Relaxed point defects in AlAs3Si2Cu2Se2 (Imm2)

Each is one defect in a periodic cell, named by the atoms that it adds and removes. Nearby atoms may have rearranged, and its site needn't be the most stable one. Unless it was free, the lattice is the bulk crystal's, which may come from another functional.

One interstitial H atom (Al5As15Cu10HSe10Si10, charge +1), loosely relaxed in r2SCAN:
51
Lattice="-7.7561 0 5.6115 1.939 9.7061 2.8057 -3.8781 0 -11.223" pbc="T T T"
Si -5.913 1.98 -8.513
As -3.885 1.822 -7.196
As -7.789 2.064 -7.034
Se -3.864 5.898 -6.899
H -3.88 3.178 -6.392
Si -3.886 7.769 -5.618
Cu -7.814 3.881 -5.543
Cu -3.872 4.374 -5.08
As -5.825 7.623 -4.212
As -1.938 7.639 -4.227
Se -5.903 3.831 -4.095
Se -1.844 3.848 -4.076
Se -9.711 3.884 -4.093
Si -9.602 1.971 -2.903
Al -5.82 9.695 -2.938
Si -5.802 1.955 -2.811
Si -1.936 1.964 -2.805
Al -1.943 9.623 -2.822
Cu -9.672 5.842 -2.676
Cu -5.792 5.81 -2.714
Cu -1.94 5.845 -2.706
As -7.745 2.061 -1.406
As -3.878 2.08 -1.403
As -7.762 9.688 -1.425
As -3.91 9.69 -1.382
As 0.015 9.698 -1.379
Se -3.867 5.845 -1.302
Se -7.73 5.861 -1.302
Se 0.003 5.855 -1.301
Si -7.737 7.72 -0.016
Si -3.88 7.701 -0.008
Si 0.004 7.709 -0.009
Cu -7.707 3.889 0.071
Cu -3.876 3.892 0.111
Cu -0.004 3.886 0.093
As -1.957 0 1.37
As -5.821 7.609 1.406
As -1.944 7.619 1.397
Se -5.802 3.858 1.514
Se -1.926 3.884 1.512
Al -5.824 9.683 2.685
Al -1.966 9.696 2.672
Si -5.835 1.968 2.765
Cu -5.816 5.815 2.927
Cu -1.936 5.836 2.933
As -7.757 2.073 4.2
As -3.893 9.697 4.203
Se -3.873 5.857 4.315
Si -3.881 7.723 5.593
As -5.822 7.621 7.011
Al -5.822 9.703 8.281

One interstitial H atom (Al5As15Cu10HSe10Si10, charge -1), loosely relaxed in r2SCAN:
51
Lattice="-7.7561 0 5.6115 1.939 9.7061 2.8057 -3.8781 0 -11.223" pbc="T T T"
Si -5.831 1.98 -8.411
As -7.783 2.062 -7.008
As -3.903 2.116 -7.018
Se -3.874 5.862 -6.88
Al -7.72 0 -5.681
Si -3.884 7.728 -5.597
Cu -7.743 3.863 -5.476
Cu -3.861 3.896 -5.468
As -5.703 0.001 -4.271
As -5.842 7.647 -4.199
As -1.952 7.581 -4.21
Se -9.682 3.862 -4.084
Se -5.797 3.854 -4.078
Se -1.92 3.813 -4.049
Al -1.635 9.704 -3.059
Si -5.794 1.942 -2.838
Si -9.69 1.983 -2.79
Si -1.939 1.966 -2.715
Cu -9.684 5.808 -2.665
Cu -5.804 5.838 -2.687
Cu -1.928 5.796 -2.668
As -7.721 2.102 -1.422
As -3.906 2.085 -1.357
As -7.74 9.698 -1.357
Se -7.737 5.826 -1.283
Se -3.863 5.865 -1.274
Se 0.011 5.897 -1.245
As -0.008 9.702 -1.211
H -9.714 0.013 -1.049
Al -3.946 0.001 -0.067
Si -7.747 7.693 0.002
Si -3.856 7.761 -0.025
Cu -7.738 3.876 0.144
Cu -3.914 3.908 0.137
Cu 0.004 3.917 0.15
Si 0.001 7.731 0.095
As -1.973 0.002 1.425
As -5.794 7.592 1.384
Se -1.959 3.853 1.526
As -1.969 7.62 1.458
Se -5.824 3.856 1.58
Al -6.15 9.703 2.537
Si -5.843 1.929 2.794
Cu -5.801 5.844 2.961
Cu -1.953 5.802 2.954
As -4.023 9.705 4.153
As -7.744 2.087 4.27
Se -3.873 5.86 4.376
Al -7.751 0.005 5.552
Si -3.898 7.771 5.6
As -5.804 7.632 7.077
